Relaxed surfaces of C19Sc8Ti13 (P-3)

Miller indices refer to the conventional cell with roughly a = 8.4 Å, c = 7.8 Å. A slab's termination, or an adsorbate's site, needn't be the most stable one. Unless it was free, the lattice is the bulk crystal's, which may come from another functional.

A (12-32) slab (95 C, 40 Sc and 65 Ti atoms), relaxed in r2SCAN:
200
Lattice="11.4829 0 0 0.8122 18.5195 0 0 0 24.3189" pbc="T T F"
C 11 2.164 7.631
C 4.09 2.917 7.606
Sc 3.53 5.278 7.567
Sc 0.86 7.075 7.604
C 3.064 7.491 7.582
Sc 5.296 7.919 7.642
Sc 7.037 10.6 7.64
C 9.372 11.247 7.586
C 8.505 15.445 7.606
C 1.268 16.148 7.621
C 9.943 18.037 7.626
Sc 0.858 18.497 7.615
C 2.296 0.391 7.662
C 8.297 3.8 7.728
Sc 10.541 4.419 7.666
C 1.339 4.711 7.748
Ti 7.954 6.257 7.71
Sc 2.625 9.735 7.658
C 2.149 12.031 7.723
Ti 4.373 12.336 7.702
Sc 6.071 14.981 7.679
C 5.71 17.293 7.704
Ti 4.206 0.844 7.775
Ti 9.073 1.793 7.784
Ti 1.754 2.649 7.826
Ti 6.194 3.734 7.832
C 5.868 5.697 7.79
C 9.99 6.639 7.762
C 7.596 8.282 7.765
C 11.777 9.302 7.787
C 4.787 10.371 7.795
Ti 11.433 11.251 7.777
C 6.561 12.819 7.796
Ti 8.565 13.197 7.795
Ti 1.956 14.129 7.847
C 3.891 14.547 7.809
Ti 10.51 16.084 7.82
Ti 3.449 16.745 7.822
Ti 7.958 17.384 7.774
Ti 9.668 8.709 7.862
Ti 1.324 4.843 9.703
Ti 5.721 17.246 9.706
C 6.255 3.564 9.828
C 11.5 11.489 9.827
C 8.714 13.223 9.808
Sc 2.206 0.41 9.947
C 4.521 0.809 9.928
C 8.745 1.799 9.892
C 1.734 2.772 9.901
Sc 3.991 3.084 9.885
Ti 8.362 3.793 9.856
Ti 5.554 5.751 9.913
Sc 3.028 7.493 9.872
C 5.357 7.999 9.882
Ti 7.422 8.543 9.899
C 9.687 8.722 9.87
Ti 0.407 9.223 9.891
Ti 4.856 9.995 9.881
C 6.938 10.529 9.9
Sc 9.251 11.039 9.904
Ti 1.999 11.897 9.866
Ti 6.689 12.812 9.922
C 1.712 14.013 9.859
C 10.553 15.774 9.935
Sc 1.257 16.302 9.912
C 3.57 16.711 9.923
C 7.789 17.683 9.851
Sc 10.075 18.12 9.928
C 0.811 18.505 9.901
Sc 11.057 2.228 9.957
C 10.57 4.495 9.982
C 3.537 5.31 10
Ti 10.311 6.601 9.96
C 0.795 7.047 9.97
C 2.602 9.791 9.955
Ti 3.967 14.733 10.006
C 6.049 14.977 10.006
Sc 8.286 15.44 9.97
Ti 6.585 1.244 10.114
Ti 10.993 13.686 10.117
C 5.676 5.735 12.042
Ti 2.635 9.779 11.961
Ti 10.525 15.856 12.022
C 6.625 1.231 12.089
Ti 1.807 2.467 12.148
C 3.836 3.033 12.147
Sc 6.198 3.552 12.136
C 8.418 3.984 12.057
Ti 10.355 4.425 12.063
Ti 3.695 5.353 12.108
C 10.11 6.512 12.085
Sc 9.674 8.814 12.119
C 6.454 12.84 12.13
C 10.957 13.797 12.116
C 3.991 14.62 12.094
Ti 6.086 14.794 12.137
C 2.311 0.509 12.172
Ti 4.34 1.076 12.171
Ti 8.815 1.771 12.159
C 11.006 2.311 12.23
Ti 0.874 7.268 12.182
C 2.969 7.441 12.225
Sc 5.219 7.974 12.158
C 7.485 8.265 12.203
C 0.506 9.222 12.189
C 4.697 10.216 12.162
Sc 6.99 10.628 12.151
C 9.221 11.031 12.159
Sc 11.453 11.434 12.168
C 2.263 11.845 12.157
Sc 8.768 13.247 12.2
Sc 1.741 14.087 12.161
C 8.333 15.55 12.233
Ti 3.265 16.709 12.21
Sc 12.245 18.51 12.183
Ti 7.917 6.206 12.297
C 1.284 16.327 12.277
Ti 8.088 17.637 12.256
C 10.025 18.078 12.262
Ti 4.324 12.282 12.358
Ti 11.046 2.298 14.205
Ti 7.45 8.376 14.202
Sc 10.156 6.622 14.349
C 0.91 7.085 14.313
Ti 2.993 7.329 14.313
C 6.164 15.015 14.349
C 3.423 16.751 14.319
C 7.872 17.567 14.337
Sc 2.157 0.458 14.434
C 4.414 0.77 14.418
Sc 6.573 1.314 14.362
C 8.886 1.743 14.427
C 1.626 2.734 14.391
Sc 3.941 3.132 14.372
C 6.149 3.556 14.418
Sc 8.368 3.942 14.391
C 3.39 5.351 14.396
Sc 5.702 5.76 14.407
C 7.889 6.288 14.384
Ti 11.754 9.25 14.397
Sc 9.192 11.023 14.414
C 11.505 11.533 14.419
Ti 2.104 12.066 14.438
C 4.358 12.271 14.364
Ti 6.553 12.839 14.428
C 8.756 13.339 14.449
Ti 11.021 13.519 14.42
C 1.603 14.063 14.437
Sc 3.932 14.569 14.447
Ti 8.132 15.461 14.359
Ti 1.406 16.311 14.406
C 10.653 4.379 14.467
C 5.248 8.049 14.46
C 9.729 8.839 14.51
Ti 4.96 10.165 14.453
C 6.943 10.573 14.492
Ti 10.08 18.268 14.463
C 12.188 18.497 14.491
Ti 1.238 4.815 14.613
Ti 5.635 17.218 14.616
Ti 4.394 0.893 16.493
Ti 8.557 1.749 16.535
Ti 1.942 2.698 16.544
Ti 10.485 4.677 16.545
Ti 3.511 5.317 16.497
Ti 7.932 5.978 16.499
C 3.069 7.514 16.51
Ti 5.003 7.933 16.472
Ti 9.878 8.864 16.524
C 11.882 9.243 16.523
Ti 7.01 10.811 16.542
C 2.172 11.691 16.524
C 6.665 12.759 16.532
Ti 8.774 13.353 16.457
C 1.092 16.364 16.529
Ti 12.249 18.328 16.486
C 1.25 4.769 16.615
Sc 0.889 7.08 16.64
Ti 2.586 9.726 16.617
C 4.811 10.031 16.596
C 10.846 13.779 16.554
C 8.453 15.423 16.557
Ti 10.488 15.805 16.609
C 5.621 17.351 16.571
C 10.146 18.261 16.591
C 2.058 0.625 16.713
C 6.63 1.378 16.688
C 3.851 3.151 16.657
Sc 6.101 3.565 16.704
C 8.5 4.025 16.693
C 5.691 5.913 16.697
C 9.938 6.616 16.713
C 9.07 10.814 16.733
Sc 11.405 11.462 16.679
Sc 4.335 12.327 16.661
Sc 1.664 14.143 16.677
C 3.895 14.571 16.737
Sc 6.1 14.987 16.715
Sc 7.902 17.643 16.653
Sc 3.43 16.783 16.752

A (11-22) slab (76 C, 32 Sc and 52 Ti atoms), relaxed in r2SCAN with the first 61 atoms held:
160
Lattice="11.4829 0 0 0 14.5525 0 0 0 26.1347" pbc="T T F"
Sc 0.496 8.682 10.915
Ti 8.003 0 11.088
C 6.243 1.415 11.058
C 2.262 7.276 11.088
C 9.763 13.137 11.117
Sc 4.027 5.87 11.26
C 5.835 4.402 11.437
Ti 7.384 2.977 11.52
C 1.717 10.468 11.518
C 9.268 1.806 11.578
Sc 3.629 8.996 11.631
Ti 0.03 11.738 11.554
Sc 11.085 0.314 11.748
C 5.457 7.667 11.79
C 1.425 13.556 11.79
Ti 7.017 6.435 11.862
Sc 3.187 12.127 12.081
Ti 10.826 3.356 12.193
C 5.048 10.771 12.17
C 0.996 2.195 12.344
C 8.453 7.897 12.339
Ti 2.599 0.542 12.386
Ti 6.615 9.412 12.525
Ti 6.318 12.417 12.513
C 0.454 5.082 12.694
Ti 10.333 6.734 12.652
C 4.479 13.931 12.7
Ti 2.106 3.92 12.845
C 7.885 11.057 12.869
Sc 9.745 9.702 12.958
Ti 5.915 0.842 13.177
C 0.025 8.273 13.249
C 7.475 14.162 13.249
Sc 1.848 6.962 13.291
Sc 9.303 12.833 13.408
Ti 5.548 4.299 13.519
C 3.664 5.47 13.461
Ti 1.419 10.091 13.485
C 11.215 11.361 13.521
C 7.098 2.874 13.602
Sc 8.905 1.406 13.778
C 3.169 8.691 13.922
C 10.671 0 13.951
C 6.69 5.861 13.98
Ti 4.929 7.276 13.951
Sc 0.953 13.147 14.124
C 2.761 11.678 14.3
C 10.126 3.191 14.381
Ti 8.439 4.462 14.417
C 6.195 9.082 14.442
Ti 4.311 10.254 14.383
Sc 0.556 1.72 14.494
Sc 8.011 7.59 14.612
C 2.384 0.391 14.653
C 9.834 6.28 14.654
Ti 3.943 13.711 14.725
Sc 0.113 4.851 14.945
C 1.974 3.495 15.033
Ti 7.752 10.632 15.057
C 5.38 0.621 15.203
C 9.405 9.471 15.208
Ti 0.762 1.042 7.571
Sc 8.266 6.986 7.595
Sc 3.986 12.963 7.677
C 2.215 14.322 7.683
C 9.973 5.71 7.775
C 5.824 10.979 7.841
C 1.676 2.836 7.87
Sc 3.641 1.444 8.042
Ti 0.18 4.347 7.978
C 5.382 14.5 8.136
C 9.33 8.763 8.151
Ti 7.837 10.209 8.155
C 1.326 5.896 8.341
Ti 11.132 7.253 8.393
C 5.011 10.069 8.352
Sc 7.107 13.17 8.378
C 9.002 11.726 8.504
C 4.788 3.186 8.746
Ti 3.134 4.481 8.687
C 0.922 9.254 8.745
Sc 6.693 1.726 8.767
Ti 10.57 10.261 8.794
Sc 2.683 7.594 8.868
C 8.493 0.317 9.043
C 4.514 6.307 9.001
C 4.179 9.45 9.232
Ti 10.02 13.639 9.165
Sc 6.243 4.812 9.264
C 11.481 0.596 9.363
C 8.066 3.47 9.476
Ti 2.259 10.642 9.525
Ti 9.359 5.134 9.589
Ti 9.644 2.122 9.659
C 7.524 6.69 9.659
Ti 5.679 7.748 9.652
Ti 1.925 13.979 9.739
C 3.507 12.36 9.752
C 10.962 3.806 9.91
Sc 1.357 2.43 10.12
Ti 5.255 11.254 10.151
Ti 8.944 8.181 10.342
C 3.117 1.006 10.374
C 10.539 6.923 10.401
Sc 4.925 14.257 10.418
Sc 0.911 5.561 10.585
C 6.703 12.715 10.55
Ti 4.464 2.798 10.667
C 2.792 4.095 10.667
Ti 8.551 11.514 10.734
C 10.154 10.127 10.753
Ti 3.589 2.099 15.284
Ti 11.022 7.888 15.254
Ti 3.242 5.117 15.377
C 1.438 6.659 15.545
C 8.893 12.356 15.537
Ti 7.249 13.928 15.468
C 4.842 3.75 15.656
Ti 10.536 11.148 15.67
Sc 6.699 2.383 15.804
Ti 2.81 8.17 16.016
C 8.432 0.95 16.118
C 4.424 6.894 16.133
Sc 10.292 14.25 16.23
Sc 6.265 5.584 16.286
Ti 9.934 2.835 16.419
C 0.617 12.83 16.412
C 8.106 4.103 16.539
Ti 2.425 11.627 16.453
Sc 5.864 8.723 16.627
C 4.019 10.137 16.585
Ti 1.917 0.083 16.659
C 0.187 1.518 16.688
C 7.629 7.296 16.814
C 3.608 13.209 16.808
Ti 5.448 11.808 16.943
Ti 1.357 3.042 17.046
Sc 9.393 5.921 16.983
C 7.019 10.529 17.084
C 3.118 1.802 17.247
C 11.272 4.45 17.154
Ti 0.894 6.373 17.448
C 10.84 7.642 17.38
Sc 8.921 8.99 17.351
Sc 4.927 0.298 17.453
C 6.69 13.504 17.461
Ti 4.551 3.317 17.673
C 10.365 10.701 17.786
Sc 8.439 12.063 17.767
Ti 0.418 9.376 17.909
Ti 7.986 0.427 18.016
Ti 3.999 6.4 18.026
C 6.247 2.175 18.115
C 2.408 7.772 18.123
Ti 0.015 12.258 18.232
C 9.627 13.777 18.347
Ti 7.158 3.839 18.437
C 5.488 4.959 18.39
C 1.614 10.906 18.378
Sc 3.3 9.707 18.621

A (11-21) slab (57 C, 24 Sc and 39 Ti atoms), relaxed in r2SCAN with the first 45 atoms held:
120
Lattice="11.4829 0 0 2.2616 11.258 0 0 0 25.7654" pbc="T T F"
C 9.215 7.043 10.912
Sc 9.256 9.399 10.872
Sc 9.269 0.409 11.204
C 9.317 2.744 11.152
Ti 9.29 4.849 11.236
Ti 11.414 2.704 11.32
C 11.483 9.406 11.278
C 11.388 4.809 11.404
Sc 11.435 7.144 11.351
C 11.489 0.51 11.643
Sc 2.227 9.412 11.683
Sc 2.148 4.895 11.92
C 2.314 7.176 11.861
Ti 1.947 0.507 12.078
C 2.191 2.598 12.089
C 4.525 9.397 12.099
C 4.417 4.906 12.213
Ti 4.383 2.89 12.398
Ti 4.345 7.197 12.438
Ti 6.583 9.241 12.52
C 6.622 7.253 12.589
Sc 6.593 4.994 12.76
C 6.615 2.581 12.876
Ti 6.77 0.478 12.992
Ti 8.815 7.22 13.129
C 8.72 9.477 13.072
C 8.91 4.964 13.185
Ti 8.599 2.705 13.265
C 8.754 0.602 13.382
Sc 11.038 9.447 13.497
Ti 11.047 5.2 13.737
C 11.008 7.188 13.668
Ti 1.802 7.244 13.819
Ti 10.986 0.293 13.859
C 13.214 9.535 14.045
C 1.695 0.585 14.168
Ti 1.939 2.676 14.179
C 1.623 5.044 14.158
Sc 3.999 9.546 14.337
C 3.834 7.265 14.397
C 3.88 2.673 14.614
Sc 3.921 5.029 14.574
Ti 3.954 0.478 14.937
Sc 6.195 7.297 14.906
C 6.243 9.632 14.853
C 3.289 2.526 7.542
Sc 3.292 4.784 7.503
Ti 3.407 8.928 7.53
Sc 3.241 0.342 7.638
C 3.448 7.021 7.715
C 5.307 9.171 7.77
Sc 5.397 2.554 7.946
Ti 5.486 6.987 7.928
C 5.423 4.882 8.069
C 5.398 0.286 8.235
Sc 7.536 9.27 8.214
C 7.684 2.617 8.443
C 7.605 6.919 8.378
Ti 7.341 4.814 8.541
C 9.743 9.238 8.599
Ti 7.444 0.3 8.718
Ti 9.701 7.291 8.831
C 9.712 0.384 8.98
Ti 9.632 2.357 9.019
C 11.834 6.859 9.089
Sc 11.901 9.363 9.076
C 11.699 2.631 9.359
Ti 12.006 4.807 9.436
C 2.723 9.386 9.353
Ti 2.387 7.002 9.492
Ti 0.328 0.352 9.563
C 2.528 4.916 9.603
Sc 2.595 2.571 9.679
C 2.543 0.321 9.865
Ti 4.904 9.576 10.006
Ti 4.897 0.388 10.14
Ti 4.84 4.683 10.169
C 4.804 2.647 10.337
C 6.957 9.395 10.446
C 7.056 4.949 10.511
Ti 7.242 7.072 10.499
C 6.91 0.378 10.712
Sc 7.049 2.641 10.663
Sc 6.122 2.803 15.026
C 6.123 5.049 14.983
Ti 8.36 9.586 15.023
C 6.056 0.45 15.122
C 8.385 7.372 15.318
Sc 8.362 5.026 15.38
C 8.49 2.819 15.509
Sc 8.333 0.544 15.626
Ti 10.337 7.368 15.814
C 10.578 9.463 15.768
C 10.729 5.124 15.947
C 10.629 0.627 16.043
Ti 1.34 4.853 16.141
Ti 10.515 2.832 16.236
Ti 12.867 9.83 16.227
C 1.402 2.877 16.252
Sc 1.324 0.659 16.444
Ti 3.723 7.355 16.578
C 3.561 9.475 16.606
Ti 3.518 2.853 16.689
C 3.331 5.207 16.768
Ti 5.524 9.602 16.85
C 3.59 0.564 16.9
C 5.658 7.534 17.125
Ti 5.713 0.844 17.244
Sc 5.632 5.091 17.223
C 5.612 2.81 17.254
Ti 7.827 7.152 17.406
Ti 7.875 2.929 17.537
C 7.825 5.18 17.649
C 7.661 0.62 17.815
C 9.74 7.547 17.817
Ti 10.327 9.569 17.766
C 9.829 2.943 18.054
Sc 9.954 5.212 18.087
C 12.184 9.884 18.099
Sc 9.83 0.745 18.34

A (01-11) slab (38 C, 16 Sc and 26 Ti atoms), relaxed in r2SCAN with the first 31 atoms held:
80
Lattice="8.4019 0 0 -4.2009 10.6869 0 0 0 25.3817" pbc="T T F"
Sc -0.631 5.536 10.815
C -1.86 7.439 10.77
C 0.692 3.518 10.949
Ti 1.95 1.83 11.115
C -1.268 10.457 11.11
Ti 0 8.599 11.315
Ti 2.251 4.681 11.515
C 1.268 6.741 11.52
C 3.509 2.993 11.681
Sc 4.831 0.976 11.815
C 1.86 9.76 11.861
Ti 2.952 8.104 12.003
C 6.619 2.232 12.334
Ti 5.513 3.928 12.325
C 4.724 9.072 12.602
Ti 7.763 0.283 12.779
C -1.301 5.324 13.043
Ti -2.205 7.223 12.951
Sc 0 3.425 13.128
C 1.091 1.416 13.211
Sc -1.805 10.278 13.304
Ti 0.747 6.495 13.424
C -0.592 8.264 13.469
C 1.824 4.706 13.707
Sc 3.027 2.71 13.855
C 4.201 0.779 13.98
Sc 1.174 9.534 14.104
C 2.377 7.538 14.253
C 4.792 3.98 14.49
Ti 3.454 5.75 14.536
Sc 6.006 1.966 14.655
Ti 3.762 5.329 7.475
Ti 6.344 1.319 7.739
C 5.266 6.412 7.917
Sc 4.292 8.541 7.861
C 3.193 10.41 7.902
Sc -1.676 4.586 8.025
C -0.612 2.533 8.236
Ti 0.717 0.748 8.43
Sc -1.158 7.685 8.526
C -2.398 9.652 8.514
C 0.01 5.738 8.602
Sc 1.184 3.782 8.784
C 2.373 1.813 9.035
Ti 3.477 0.002 9.216
C 3.109 5.085 9.272
Sc 1.767 6.932 9.333
C 0.537 8.893 9.314
C 5.468 1.157 9.509
Sc 4.198 3.086 9.531
Ti 2.221 9.915 9.723
Ti 4.845 6.262 9.924
C 3.638 8.134 9.983
C 5.995 4.28 10.25
Ti 7.148 2.549 10.313
Ti -2.941 9.151 10.633
C 7.27 0.106 14.768
Sc 4.222 8.781 14.796
Ti -1.981 5.052 15.042
C 5.501 6.893 14.968
Ti 0.639 1.166 15.172
C -0.413 3.174 15.512
Ti 1.352 4.386 15.747
C -2.433 10.076 15.664
Ti -1.298 8.332 15.758
Sc 3.628 0.599 16.145
C 2.066 2.538 16.227
Ti 1.984 7.572 16.318
C 0.716 9.252 16.305
Ti 4.226 3.692 16.531
C 2.899 5.548 16.45
C 0.634 2.664 16.703
Ti 2.257 10.423 16.696
C 5.499 1.741 16.858
C 3.484 8.688 17.042
C 5.86 4.624 17.083
Sc 4.875 6.659 17.178
Ti 6.995 3.03 17.28
Ti -3.169 9.623 17.512
C -2.032 8.169 17.584
